Relaxed point defects in CdZn2Mg2S5 (Cm)

Each is one defect in a periodic cell, named by the atoms that it adds and removes. Nearby atoms may have rearranged, and its site needn't be the most stable one. Unless it was free, the lattice is the bulk crystal's, which may come from another functional.

S in place of one Cd atom (Cd7Mg16S41Zn16, charge +1, atomic moments summing to 0.7 μB), relaxed in r2SCAN+rVV10:
80
Lattice="-3.4223 9.8832 -6.4122 -3.4223 -9.8832 -6.4122 -13.674 0 -0.008" pbc="T T T"
Cd -11.443 -0.004 -12.816
S -17.957 0.084 -12.545
S -14.702 -2.135 -10.391
S -7.878 -2.074 -10.427
S -18.192 -0.01 -10.436
S -14.699 2.132 -10.391
S -7.87 2.065 -10.425
S -11.535 -0.004 -10.282
Zn -5.708 -2.119 -9.68
Zn -5.698 2.103 -9.675
Mg -15.978 -4.068 -9.626
Mg -9.123 -4.028 -9.648
Zn -12.497 -2.024 -9.621
Cd -15.693 0 -9.564
Cd -9.088 -0.003 -9.603
Zn -12.494 2.016 -9.619
Mg -9.119 4.02 -9.649
Mg -15.979 4.062 -9.627
S -5.678 -2.08 -7.357
S -5.678 2.074 -7.353
S -9.139 -7.794 -7.289
S -15.989 -7.669 -7.331
S -12.512 -2.11 -7.297
S -12.512 2.103 -7.295
S -15.965 7.689 -7.308
S -9.144 7.788 -7.287
S -12.647 -5.812 -7.205
S -5.817 -5.842 -7.202
S -16.071 -3.992 -7.191
S -9.196 -4.033 -7.192
S -16.073 3.995 -7.193
S -9.194 4.027 -7.193
S -12.647 5.8 -7.208
S -5.814 5.838 -7.203
S -15.839 -0.002 -7.079
S -9.003 -0.003 -7.069
Mg -4.562 -7.804 -6.453
Zn -14.875 -5.866 -6.457
Zn -14.874 5.868 -6.455
Mg -4.547 7.798 -6.458
Mg -11.381 -7.691 -6.388
Zn -8.022 -5.917 -6.426
Zn -11.412 -3.962 -6.426
Zn -4.617 -3.968 -6.446
Mg -14.78 -2.082 -6.42
Mg -7.948 -2.08 -6.42
Cd -11.445 -0.004 -6.408
Cd -4.6 -0.004 -6.399
Mg -14.783 2.081 -6.426
Mg -7.948 2.074 -6.419
Zn -11.41 3.956 -6.429
Zn -4.619 3.964 -6.446
Zn -8.021 5.912 -6.429
Mg -11.386 7.676 -6.386
S -14.814 -5.978 -4.115
S -7.971 -6.017 -4.09
S -11.406 -3.861 -4.093
S -4.604 -3.854 -4.102
S -4.605 3.849 -4.102
S -11.406 3.856 -4.096
S -14.813 5.966 -4.112
S -7.974 6.009 -4.092
S -14.727 -2.092 -3.997
S -7.906 -2.069 -3.958
S -14.737 2.082 -4.004
S -7.907 2.061 -3.956
S -11.592 -0.004 -3.863
S -4.702 -0.003 -3.879
Cd -9.174 -0.005 -3.308
Mg -9.138 -4.048 -3.243
Mg -2.324 -4.012 -3.242
Zn -12.546 -2.031 -3.184
Zn -5.699 -1.996 -3.207
Cd -2.246 -0.007 -3.214
Zn -12.554 2.023 -3.209
Zn -5.699 1.99 -3.208
Mg -9.139 4.04 -3.24
Mg -2.326 4.003 -3.24
S -2.184 -0.005 -0.686
S -9.128 -0.005 -0.467

S in place of one Zn atom (Cd8Mg16S41Zn15, charge +2), loosely relaxed in r2SCAN+rVV10:
80
Lattice="-3.4223 9.8832 -6.4122 -3.4223 -9.8832 -6.4122 -13.674 0 -0.008" pbc="T T T"
Cd -11.484 0.005 -12.794
S -14.709 -2.107 -10.386
S -7.881 -2.084 -10.414
S -14.706 2.003 -10.413
S -7.889 2.091 -10.368
S -18.369 -0.001 -10.309
S -11.524 -0.024 -10.263
Mg -15.989 3.889 -9.652
Mg -15.991 -4.013 -9.641
Mg -9.141 -4.033 -9.648
Zn -12.512 -2.028 -9.624
Zn -5.707 -1.983 -9.615
Cd -15.923 -0.046 -9.599
Cd -9.083 0.001 -9.6
Zn -12.515 1.982 -9.626
Zn -5.705 1.995 -9.618
Mg -9.113 4.056 -9.64
S -15.988 7.83 -7.397
S -9.093 -7.774 -7.298
S -15.984 -7.736 -7.28
S -12.464 -2.154 -7.271
S -5.677 -2.115 -7.301
S -12.524 2.122 -7.286
S -5.675 2.114 -7.295
S -9.103 7.775 -7.281
S -12.637 -5.9 -7.218
S -5.773 -5.82 -7.199
S -9.185 -4.056 -7.202
S -16.03 -4.015 -7.171
S -16.069 4.036 -7.213
S -9.205 4.042 -7.193
S -5.795 5.84 -7.172
S -12.608 5.85 -7.224
S -9.003 -0.011 -7.055
S -15.837 -0.019 -7.045
Zn -11.394 -4.07 -6.481
Mg -14.736 -2.08 -6.522
Cd -11.443 0.002 -6.508
Mg -14.803 2.084 -6.458
Zn -14.769 5.776 -6.455
Cd -14.803 -9.745 -6.394
Mg -11.362 -7.829 -6.436
Mg -4.572 -7.763 -6.371
Zn -14.83 -5.89 -6.441
Zn -7.988 -5.917 -6.427
Zn -4.583 -3.962 -6.413
Mg -7.95 -2.103 -6.437
Cd -4.624 -0.004 -6.435
Mg -7.955 2.086 -6.444
Zn -11.41 3.979 -6.437
Zn -4.602 3.963 -6.397
Zn -8.034 5.908 -6.411
Mg -11.367 7.791 -6.405
Mg -4.669 7.824 -6.4
S -11.36 -4.108 -4.151
S -14.84 6.066 -4.152
S -7.952 -6.063 -4.093
S -14.828 -6.032 -4.105
S -4.509 -3.83 -4.076
S -11.419 3.887 -4.094
S -4.593 3.855 -4.078
S -7.989 6 -4.082
S -7.876 -2.13 -4.003
S -7.902 2.071 -4.006
S -14.745 2.163 -4.024
S -14.589 -1.965 -3.863
S -4.722 -0.018 -3.897
S -11.605 0.097 -3.852
Mg -9.092 -4.094 -3.26
Mg -2.289 -4.123 -3.167
Zn -5.693 -2.019 -3.186
S -12.569 -1.911 -3.18
Cd -9.01 -0.037 -3.231
Zn -5.712 1.995 -3.207
Zn -12.614 2.154 -3.165
Mg -9.136 4.02 -3.246
Mg -2.331 4.102 -3.235
Cd -2.372 0.238 -3.127
S -9.006 -0.03 -0.71
S -2.183 0.038 -0.653

Mg in place of one S atom (Cd8Mg17S39Zn16, charge +2), relaxed in r2SCAN+rVV10:
80
Lattice="-3.4223 9.8832 -6.4122 -3.4223 -9.8832 -6.4122 -13.674 0 -0.008" pbc="T T T"
Cd -11.516 -0.026 -12.803
S -7.906 -2.172 -10.417
S -7.872 2.026 -10.405
S -14.815 -2.008 -10.316
S -18.346 -0.08 -10.302
S -11.57 -0.016 -10.257
S -14.837 1.928 -10.305
Cd -9.096 -0.055 -9.663
Mg -9.154 3.971 -9.727
Mg -9.218 -4.073 -9.631
Mg -15.971 -3.987 -9.606
Zn -12.578 -2.027 -9.643
Zn -5.744 -2.026 -9.63
Zn -5.68 1.943 -9.631
Zn -12.62 1.973 -9.629
Mg -15.99 3.961 -9.646
Cd -16.042 -0.062 -9.122
S -16.037 7.851 -7.384
S -15.981 -7.797 -7.331
S -9.167 -7.83 -7.327
S -12.572 -2.116 -7.304
S -5.609 -2.095 -7.321
S -5.548 1.987 -7.304
S -9.075 3.954 -7.262
S -9.133 7.738 -7.323
S -12.635 -5.896 -7.209
S -5.845 -5.902 -7.183
S -16.094 -4.106 -7.2
S -9.23 -4.046 -7.18
S -12.701 2.088 -7.22
S -5.766 5.796 -7.236
S -9.015 -0.038 -7.13
S -15.969 3.941 -7.138
S -12.65 5.756 -7.14
Cd -4.096 -0.084 -6.682
Mg -15.154 1.587 -6.701
Zn -11.2 3.882 -6.58
Zn -14.988 6.066 -6.568
Mg -14.838 -2.188 -6.495
Cd -11.426 -0.024 -6.452
Mg -7.839 1.964 -6.461
Zn -7.98 5.911 -6.463
Cd -14.839 -9.87 -6.415
Mg -11.425 -7.882 -6.375
Mg -4.565 -7.835 -6.41
Zn -14.838 -5.958 -6.441
Zn -8.09 -5.966 -6.441
Zn -11.454 -4.006 -6.433
Zn -4.655 -4.019 -6.443
Mg -7.919 -2.096 -6.447
Zn -4.611 3.919 -6.428
Mg -11.389 7.794 -6.362
Mg -4.611 7.78 -6.429
Mg -13.743 3.874 -5.524
S -14.787 2.024 -4.191
S -11.534 3.83 -4.176
S -14.823 5.851 -4.176
S -14.838 -6.059 -4.105
S -8.053 -6.075 -4.076
S -11.455 -3.92 -4.079
S -4.605 -3.904 -4.114
S -14.796 -2.067 -4.087
S -4.704 -0.029 -4.098
S -4.648 3.835 -4.096
S -8.07 5.984 -4.117
S -7.891 -2.142 -4.007
S -7.924 2.05 -4.032
S -11.543 -0.044 -3.924
Mg -9.162 -4.062 -3.253
Mg -2.325 -4.068 -3.286
Zn -12.59 -2.031 -3.323
Zn -5.687 -2.005 -3.269
Zn -5.723 1.926 -3.265
Mg -9.163 3.977 -3.253
Cd -9.078 -0.052 -3.249
Cd -2.394 -0.092 -3.154
Zn -12.581 1.874 -3.214
Mg -2.424 3.935 -3.195
S -9.02 -0.062 -0.72
S -2.223 -0.013 -0.675

Mg in place of one S atom (Cd8Mg17S39Zn16, charge +4), relaxed in r2SCAN+rVV10:
80
Lattice="-3.4223 9.8832 -6.4122 -3.4223 -9.8832 -6.4122 -13.674 0 -0.008" pbc="T T T"
Cd -11.466 0.045 -12.722
S -14.772 2.06 -10.483
S -14.735 -2.096 -10.304
S -7.942 -2.103 -10.285
S -7.86 2.042 -10.309
S -11.533 -0.062 -10.16
S -18.386 -0.031 -10.233
Mg -16.005 3.997 -9.655
Mg -9.105 4.001 -9.651
Mg -16.002 -4.037 -9.593
Zn -5.74 -2.023 -9.595
Cd -15.928 0.007 -9.562
Zn -12.615 1.912 -9.636
Zn -5.677 2.005 -9.557
Mg -9.154 -4.091 -9.536
Zn -12.555 -2.026 -9.522
Cd -9.088 0.016 -9.486
S -9.142 -7.816 -7.305
S -16.014 -7.727 -7.294
S -5.733 -2.131 -7.277
S -5.64 2.115 -7.259
S -12.64 2.181 -7.296
S -12.747 6.047 -7.322
S -16.136 -4.069 -7.177
S -16.1 4.069 -7.201
S -9.279 4.104 -7.21
S -5.865 5.781 -7.157
S -9.116 7.808 -7.199
S -12.684 -5.873 -7.13
S -5.8 -5.878 -7.132
S -9.219 -4.076 -7.088
S -12.579 -2.118 -7.054
S -15.912 0.016 -7.064
S -9.003 0.051 -6.895
Mg -11.412 -7.871 -6.52
Zn -8.011 -5.987 -6.452
Cd -11.482 0.112 -6.511
Mg -7.912 2.222 -6.499
Zn -14.911 -5.862 -6.382
Zn -11.411 -4.067 -6.413
Zn -4.665 -3.984 -6.377
Mg -14.995 -2.095 -6.444
Mg -7.977 -2.116 -6.388
Cd -4.673 -0.033 -6.388
Mg -14.907 2.067 -6.388
Zn -11.369 3.839 -6.368
Mg -4.583 -7.815 -6.317
Zn -4.626 3.969 -6.323
Zn -8.08 5.917 -6.346
Mg -11.347 7.851 -6.299
Cd -14.642 -9.391 -6.175
Zn -14.651 5.463 -6.22
Mg -5.126 7.793 -6.164
Zn -12.685 -1.978 -4.364
S -7.91 -6.255 -4.128
S -14.852 -6.021 -4.063
S -7.772 2.374 -4.056
S -11.453 3.852 -4.075
S -14.846 6.004 -4.055
S -4.649 -3.847 -4.047
S -14.871 -2.096 -3.991
S -14.725 2.059 -3.976
S -4.525 3.878 -4.02
S -7.996 6.052 -4.002
S -11.351 -3.826 -3.947
S -8.012 -2.128 -3.884
S -4.785 -0.042 -3.861
Cd -8.901 0.271 -3.886
S -11.482 -0.097 -3.752
Mg -8.998 -4.345 -3.369
Mg -2.375 -4.081 -3.2
Cd -2.344 0.034 -3.198
Zn -12.57 2.002 -3.188
Zn -5.622 2.002 -3.205
Mg -9.199 4.118 -3.164
Zn -5.724 -2.02 -3.1
Mg -2.276 3.995 -3.14
Mg -10.168 -1.904 -2.404
S -9.116 -0.122 -0.939
S -2.188 0.015 -0.664

Mg in place of one S atom (Cd8Mg17S39Zn16, charge -2), relaxed in r2SCAN+rVV10:
80
Lattice="-3.4223 9.8832 -6.4122 -3.4223 -9.8832 -6.4122 -13.674 0 -0.008" pbc="T T T"
Cd -19.162 0.032 -12.593
S -14.724 2.05 -10.493
S -14.697 -2.094 -10.428
S -7.847 -2.077 -10.414
S -7.877 2.104 -10.436
S -11.524 0.014 -10.325
S -18.313 0.046 -10.014
Mg -9.105 -4.006 -9.721
Zn -12.511 -2.009 -9.661
Cd -9.05 -0.016 -9.697
Zn -12.548 2.026 -9.696
Mg -15.962 4.004 -9.696
Mg -9.137 4.03 -9.656
Mg -15.963 -4.009 -9.597
Zn -5.676 -2.009 -9.562
Cd -15.859 -0.004 -9.581
Zn -5.703 2.034 -9.553
S -15.99 -7.547 -7.362
S -12.529 2.186 -7.365
S -9.157 -7.812 -7.284
S -12.641 -5.911 -7.256
S -9.174 -4.048 -7.269
S -12.471 -2.141 -7.342
S -16.159 3.703 -7.286
S -9.058 7.787 -7.333
S -5.701 -2.116 -7.209
S -5.812 2.126 -7.224
S -9.228 4.068 -7.199
S -5.699 5.93 -7.155
S -12.685 5.958 -7.226
Mg -14.551 7.749 -7.215
S -5.834 -5.852 -7.126
S -16.02 -3.939 -7.147
S -9.015 -0.004 -7.15
S -15.77 -0.07 -7.035
Mg -11.497 -7.957 -6.507
Mg -4.556 -7.812 -6.478
Zn -11.388 -4.065 -6.519
Cd -11.457 0.044 -6.521
Cd -4.573 0.036 -6.5
Zn -11.483 4.079 -6.468
Zn -7.929 5.924 -6.485
Mg -11.305 7.811 -6.457
Mg -3.947 7.818 -6.504
Zn -8.066 -5.922 -6.421
Zn -14.838 -5.822 -6.415
Zn -4.576 -3.975 -6.41
Mg -7.991 -2.078 -6.435
Mg -14.751 2.008 -6.383
Mg -8.067 2.073 -6.38
Zn -4.652 3.964 -6.438
Mg -14.686 -2.093 -6.332
Zn -15.946 5.809 -6.201
S -11.415 -3.959 -4.24
S -14.844 -6.003 -4.081
S -7.998 -5.981 -4.085
S -4.548 -3.868 -4.059
S -4.57 3.845 -4.075
S -11.415 3.929 -4.137
S -7.977 6.002 -4.128
S -7.905 -2.067 -4.003
S -11.592 0.091 -4.036
S -7.92 2.035 -3.95
S -14.743 2.096 -3.968
S -14.615 -2.103 -3.924
S -4.665 0.008 -3.916
S -14.814 5.973 -3.929
Mg -9.206 -3.998 -3.257
Zn -5.693 -1.984 -3.263
Mg -9.144 4.024 -3.282
Mg -2.255 -3.997 -3.185
Cd -9.233 -0.039 -3.175
Cd -2.209 -0.045 -3.206
Zn -5.7 1.982 -3.212
Zn -12.516 2.05 -3.248
Mg -2.301 4.022 -3.148
Zn -12.385 -2.028 -2.978
S -2.077 -0.085 -0.67
S -9.244 -0.153 -0.638
Cd -4.508 -0.004 -0.051

Mg in place of one S atom (Cd8Mg17S39Zn16, charge -4), relaxed in r2SCAN+rVV10:
80
Lattice="-3.4223 9.8832 -6.4122 -3.4223 -9.8832 -6.4122 -13.674 0 -0.008" pbc="T T T"
S -14.706 2.12 -10.483
S -14.715 -2.054 -10.439
S -7.883 -2.038 -10.388
S -7.879 2.133 -10.433
S -18.152 -3.817 -10.284
S -11.559 0.04 -10.312
S -18.379 0.065 -10.31
Mg -15.971 4.102 -9.767
Mg -9.12 -3.984 -9.742
Cd -9.088 0.038 -9.683
Cd -15.963 0.065 -9.708
Zn -12.551 2.058 -9.656
Mg -9.127 4.053 -9.653
Mg -15.888 -4.004 -9.568
Zn -12.539 -1.975 -9.634
Zn -5.671 -1.92 -9.625
Zn -5.677 2.021 -9.595
S -16.269 3.545 -7.433
S -15.875 -7.716 -7.296
S -9.133 -7.665 -7.321
S -9.129 -4.017 -7.292
S -12.491 -2.123 -7.333
S -12.525 2.121 -7.319
S -5.794 2.1 -7.253
Zn -16.503 5.929 -7.277
S -9.066 7.807 -7.339
S -12.64 -5.821 -7.25
S -5.743 -5.848 -7.172
S -5.687 -2.072 -7.243
S -15.776 -0.053 -7.152
S -9.192 3.963 -7.2
S -12.385 5.858 -7.184
S -16.008 -3.989 -7.148
S -9.051 -0.014 -7.13
S -5.889 5.898 -7.144
Cd -15.518 9.412 -6.687
Cd -8.08 -9.799 -6.454
Mg -4.459 -7.85 -6.47
Mg -11.414 -7.784 -6.492
Zn -11.347 -4.016 -6.494
Cd -4.53 0.051 -6.463
Zn -4.675 4.003 -6.451
Zn -8.074 5.886 -6.455
Mg -11.304 7.915 -6.482
Mg -4.243 7.918 -6.495
Zn -14.856 -5.882 -6.401
Zn -7.964 -5.862 -6.43
Zn -4.568 -3.944 -6.424
Mg -14.739 -2.076 -6.376
Mg -7.968 -2.054 -6.437
Cd -11.473 -0.007 -6.355
Mg -14.769 2.012 -6.398
Mg -8.017 2.013 -6.374
Zn -11.389 3.95 -6.415
Mg -14.463 6.844 -6.236
S -11.355 -3.896 -4.24
S -14.877 -5.958 -4.076
S -7.986 -5.953 -4.081
S -4.55 -3.85 -4.068
S -11.398 3.893 -4.082
S -4.555 3.885 -4.095
S -8.017 6.018 -4.095
S -14.68 -2.043 -4.015
S -7.902 -2.045 -4.008
S -7.905 2.043 -3.959
S -14.712 2.129 -3.981
S -11.603 -0.006 -3.881
S -4.67 0.04 -3.897
Zn -5.693 -1.97 -3.266
Mg -9.125 4.009 -3.261
Mg -9.208 -3.96 -3.202
Mg -2.217 -3.899 -3.17
Cd -2.178 -0.04 -3.186
Zn -12.487 1.996 -3.189
Zn -5.687 2.025 -3.239
Mg -2.266 4.084 -3.229
Cd -9.236 -0.034 -3.089
Zn -12.309 -2.183 -2.3
S -9.045 0.043 -0.6
S -2.24 0.025 -0.648

Mg in place of one S atom (Cd8Mg17S39Zn16, charge +3, atomic moments summing to 0.3 μB), relaxed in r2SCAN+rVV10:
80
Lattice="-3.4223 9.8832 -6.4122 -3.4223 -9.8832 -6.4122 -13.674 0 -0.008" pbc="T T T"
S -7.915 -2.173 -10.431
S -14.731 -2.108 -10.354
S -7.884 2.026 -10.411
S -18.419 -0.082 -10.307
S -11.545 -0.014 -10.273
S -14.76 2.056 -10.336
Cd -15.988 -0.037 -9.771
Zn -5.761 -2.071 -9.655
Zn -5.705 1.966 -9.658
Mg -9.136 3.978 -9.719
Mg -9.191 -4.083 -9.63
Mg -15.98 -4.011 -9.595
Zn -12.5 -2.031 -9.648
Cd -9.081 -0.061 -9.645
Zn -12.539 1.979 -9.628
Mg -16.01 4.023 -9.64
S -15.999 -7.797 -7.354
S -16.041 7.842 -7.377
S -9.151 -7.807 -7.293
S -5.667 -2.193 -7.34
S -12.498 -2.095 -7.315
S -5.59 2.078 -7.327
S -9.082 3.979 -7.26
S -9.117 7.727 -7.294
S -12.662 -5.871 -7.215
S -5.825 -5.914 -7.187
S -16.101 -4.112 -7.194
S -9.219 -4.074 -7.184
S -12.668 2.09 -7.236
S -12.665 5.755 -7.152
S -5.771 5.797 -7.22
S -8.977 -0.034 -7.114
S -15.966 3.939 -7.141
Mg -15.103 1.612 -6.772
Zn -11.205 3.902 -6.591
Zn -14.983 6.071 -6.563
Zn -11.427 -4.011 -6.454
Mg -4.57 -7.85 -6.411
Mg -11.414 -7.825 -6.411
Zn -14.861 -5.982 -6.448
Zn -8.049 -5.957 -6.421
Zn -4.642 -4.059 -6.404
Mg -14.674 -2.384 -6.407
Mg -7.969 -2.129 -6.423
Cd -4.732 -0.076 -6.43
Cd -11.385 0 -6.422
Mg -7.884 2.01 -6.441
Zn -4.584 3.964 -6.396
Zn -7.975 5.903 -6.429
Mg -11.376 7.761 -6.401
Mg -4.621 7.786 -6.438
Cd -8.078 9.861 -6.409
Mg -13.736 3.884 -5.528
S -14.778 2.017 -4.228
S -11.538 3.831 -4.188
S -14.823 5.848 -4.172
S -14.839 -6.06 -4.111
S -8.019 -6.054 -4.068
S -11.446 -3.903 -4.103
S -4.593 -3.897 -4.095
S -4.636 3.818 -4.084
S -8.038 5.964 -4.099
S -14.77 -2.09 -4.048
S -7.909 -2.132 -3.984
S -7.945 2.054 -4.012
S -11.524 -0.041 -3.904
S -4.742 -0.03 -3.921
Mg -9.167 -4.068 -3.256
Mg -2.324 -4.078 -3.255
Zn -12.554 -2.026 -3.306
Mg -9.181 3.988 -3.251
Zn -5.724 -2.059 -3.211
Cd -2.342 -0.076 -3.186
Cd -9.076 -0.044 -3.184
Zn -12.581 1.877 -3.238
Zn -5.769 1.976 -3.206
Mg -2.409 3.911 -3.193
S -2.219 -0.014 -0.701
S -9.019 -0.048 -0.639
Cd -11.459 0.017 -0.038

Mg in place of one S atom (Cd8Mg17S39Zn16, charge +1, atomic moments summing to 0.4 μB), relaxed in r2SCAN+rVV10:
80
Lattice="-3.4223 9.8832 -6.4122 -3.4223 -9.8832 -6.4122 -13.674 0 -0.008" pbc="T T T"
Cd -18.249 0.025 -12.799
S -14.774 2.044 -10.454
S -7.873 -2.157 -10.421
S -14.785 -2.074 -10.399
S -7.834 2.004 -10.396
S -18.231 -0.09 -10.28
S -11.564 -0.024 -10.27
Cd -9.096 -0.059 -9.658
Zn -12.613 1.979 -9.666
Mg -15.991 3.963 -9.663
Mg -9.106 3.961 -9.713
Mg -9.181 -4.062 -9.623
Mg -15.983 -3.988 -9.608
Zn -12.59 -2.028 -9.631
Zn -5.707 -1.985 -9.611
Zn -5.631 1.885 -9.597
Cd -15.804 -0.014 -9.154
S -16.022 7.856 -7.374
S -15.974 -7.784 -7.325
S -9.149 -7.789 -7.294
S -12.673 -2.106 -7.291
S -5.636 -2.092 -7.304
S -5.502 1.911 -7.269
S -12.687 2.105 -7.252
S -9.132 7.703 -7.289
S -12.677 -5.864 -7.246
S -5.834 -5.907 -7.176
S -16.091 -4.055 -7.194
S -9.26 -4.034 -7.171
S -9.055 3.939 -7.246
S -12.667 5.741 -7.167
S -5.755 5.775 -7.226
S -9.035 -0.041 -7.119
S -15.961 3.908 -7.15
Mg -15.189 1.471 -6.744
Zn -11.199 3.874 -6.596
Zn -15.002 6.048 -6.565
Mg -11.434 -7.838 -6.463
Zn -4.65 -4.006 -6.452
Mg -15.032 -1.949 -6.528
Cd -4.006 -0.185 -6.467
Cd -11.47 -0.038 -6.482
Mg -7.804 1.942 -6.462
Mg -4.561 -7.854 -6.406
Zn -14.863 -5.916 -6.422
Zn -8.076 -5.926 -6.412
Zn -11.512 -3.973 -6.447
Mg -7.929 -2.098 -6.444
Zn -4.603 3.876 -6.435
Zn -7.966 5.888 -6.431
Mg -11.408 7.777 -6.41
Mg -4.608 7.78 -6.439
Cd -8.095 9.855 -6.416
Mg -13.768 3.832 -5.561
S -14.782 2.011 -4.188
S -11.553 3.829 -4.186
S -14.836 5.839 -4.179
S -14.85 -6.073 -4.086
S -7.999 -6.065 -4.059
S -11.468 -3.91 -4.092
S -4.602 -3.9 -4.109
S -14.782 -2.083 -4.084
S -4.644 3.832 -4.093
S -8.033 5.992 -4.093
S -7.925 -2.16 -4.003
S -7.953 2.074 -4.033
S -11.556 -0.042 -3.941
S -4.834 -0.027 -3.915
Mg -9.184 -4.087 -3.268
Mg -2.317 -4.064 -3.283
Zn -12.594 -2.028 -3.317
Cd -9.094 -0.049 -3.275
Mg -9.194 4.007 -3.281
Zn -5.736 -2.045 -3.217
Cd -2.435 -0.115 -3.222
Zn -12.592 1.874 -3.21
Zn -5.771 1.971 -3.211
Mg -2.415 3.913 -3.192
S -9.015 -0.053 -0.75
S -2.224 -0.02 -0.707

Mg in place of one S atom (Cd8Mg17S39Zn16, charge -1, atomic moments summing to 0.5 μB), relaxed in r2SCAN+rVV10:
80
Lattice="-3.4223 9.8832 -6.4122 -3.4223 -9.8832 -6.4122 -13.674 0 -0.008" pbc="T T T"
S -14.729 2.065 -10.464
S -14.71 -2.067 -10.422
S -7.855 -2.075 -10.41
S -7.89 2.118 -10.423
S -18.379 0.026 -10.329
S -11.528 0.016 -10.29
Mg -9.121 -4.003 -9.686
Cd -9.052 0 -9.677
Zn -12.555 2.023 -9.662
Mg -15.965 4.022 -9.69
Mg -15.973 -3.985 -9.604
Zn -12.536 -1.991 -9.62
Zn -5.659 -1.993 -9.616
Cd -15.965 0.009 -9.644
Zn -5.695 1.985 -9.62
Mg -9.131 4.047 -9.64
S -16.014 -7.548 -7.368
S -9.137 -7.819 -7.28
S -12.502 -2.142 -7.294
S -5.67 -2.104 -7.272
S -5.815 2.043 -7.282
S -12.531 2.168 -7.328
S -16.21 3.636 -7.291
S -12.598 5.957 -7.255
S -9.026 7.803 -7.318
S -12.609 -5.879 -7.19
S -5.833 -5.829 -7.156
S -9.194 -4.038 -7.221
S -9.227 4.06 -7.185
S -16.013 -3.969 -7.147
S -15.807 -0.096 -7.094
S -9.024 -0.012 -7.133
S -5.747 5.889 -7.147
Mg -14.53 7.474 -7.119
Mg -11.469 -7.942 -6.478
Mg -7.953 -2.073 -6.457
Cd -11.458 0.02 -6.513
Zn -4.727 3.892 -6.462
Mg -4.075 7.771 -6.476
Mg -4.571 -7.778 -6.443
Zn -8.059 -5.923 -6.426
Zn -14.816 -5.841 -6.399
Zn -11.392 -4.011 -6.409
Zn -4.573 -3.964 -6.416
Cd -4.57 0.014 -6.431
Mg -14.768 1.961 -6.401
Mg -8.057 2.064 -6.388
Zn -11.466 4.046 -6.442
Zn -7.969 5.919 -6.432
Mg -11.269 7.838 -6.446
Mg -14.724 -2.093 -6.309
Zn -16.118 5.701 -6.226
S -14.842 -6.005 -4.077
S -7.986 -6.007 -4.091
S -11.411 -3.853 -4.089
S -4.544 -3.854 -4.065
S -11.402 3.949 -4.116
S -4.574 3.865 -4.096
S -7.992 6.026 -4.084
S -7.873 -2.051 -4.023
S -11.536 0.126 -4.002
S -14.739 2.093 -3.987
S -7.898 2.077 -3.955
S -14.812 5.988 -4.018
S -14.606 -2.078 -3.869
S -4.656 0.018 -3.88
Mg -9.125 -4.007 -3.287
Zn -12.525 2.091 -3.267
Mg -2.263 -4.008 -3.178
Zn -5.68 -1.983 -3.241
Cd -9.144 -0.011 -3.181
Cd -2.213 -0.013 -3.162
Zn -5.688 2.003 -3.205
Mg -9.135 4.044 -3.228
Mg -2.293 4.035 -3.18
Zn -12.406 -1.836 -2.973
S -9.228 -0.135 -0.649
S -2.044 -0.073 -0.634
Cd -12.143 -0.02 -0.204
Cd -4.488 0.005 -0.006

Mg in place of one S atom (Cd8Mg17S39Zn16, charge -3, atomic moments summing to 0.4 μB), loosely relaxed in r2SCAN+rVV10:
80
Lattice="-3.4223 9.8832 -6.4122 -3.4223 -9.8832 -6.4122 -13.674 0 -0.008" pbc="T T T"
S -14.693 2.06 -10.475
S -14.71 -2.051 -10.428
S -7.895 2.129 -10.423
S -7.887 -2.025 -10.295
S -11.544 0.029 -10.304
S -18.34 0.059 -10.279
Mg -15.981 4.012 -9.806
Mg -9.131 -4.002 -9.737
Zn -12.529 2.054 -9.655
Mg -15.937 -3.974 -9.595
Zn -12.542 -1.979 -9.622
Zn -5.661 -1.905 -9.556
Cd -15.94 0.036 -9.605
Cd -9.101 0.057 -9.624
Zn -5.686 2.003 -9.62
Mg -9.115 4.068 -9.637
Zn -16.682 5.994 -7.595
S -16.24 3.642 -7.411
S -15.923 -7.716 -7.318
S -9.091 -7.728 -7.301
S -9.132 -4.031 -7.29
S -12.492 -2.13 -7.316
S -12.535 2.142 -7.32
S -5.806 2.073 -7.274
S -9.086 7.809 -7.314
S -12.637 -5.87 -7.244
S -5.752 -5.824 -7.2
S -16.007 -3.972 -7.155
S -5.67 -2.074 -7.216
S -9.248 3.996 -7.19
S -12.539 5.906 -7.17
S -15.779 -0.068 -7.062
S -9.063 -0.002 -7.085
S -5.879 5.89 -7.106
Mg -11.394 -7.837 -6.489
Mg -4.503 -7.81 -6.459
Zn -11.349 -4.032 -6.532
Zn -4.699 3.956 -6.471
Mg -11.342 7.903 -6.465
Zn -14.859 -5.888 -6.437
Zn -7.971 -5.874 -6.429
Zn -4.553 -3.95 -6.404
Mg -7.971 -2.06 -6.438
Cd -11.5 0.008 -6.378
Cd -4.547 0.056 -6.42
Mg -14.784 2.038 -6.408
Mg -8.035 2.051 -6.378
Zn -11.458 4.008 -6.413
Zn -8.079 5.887 -6.441
Mg -14.71 6.865 -6.378
Mg -14.708 -2.096 -6.286
Mg -4.163 7.905 -6.334
S -11.331 -3.979 -4.272
S -14.889 -5.986 -4.109
S -7.968 -5.961 -4.083
S -4.508 -3.84 -4.051
S -11.421 3.914 -4.084
S -4.557 3.881 -4.118
S -8.023 6.019 -4.084
S -7.889 -2.055 -4.002
S -14.728 2.136 -3.987
S -7.886 2.065 -3.958
S -14.771 6.109 -3.983
S -14.55 -2.057 -3.9
S -11.582 0.015 -3.892
S -4.656 0.028 -3.865
Mg -9.145 4.018 -3.257
Mg -2.27 4.109 -3.262
Mg -9.19 -3.978 -3.205
Zn -5.689 -1.978 -3.239
Cd -2.161 -0.049 -3.21
Zn -12.51 2.02 -3.218
Zn -5.669 2.03 -3.221
Mg -2.191 -3.93 -3.138
Cd -9.188 -0.014 -3.128
Zn -12.091 -2.158 -2.547
S -9.109 0.025 -0.623
S -2.128 -0.023 -0.648
Cd -11.974 -0.357 -0.271
Cd -4.552 0.032 -0.032
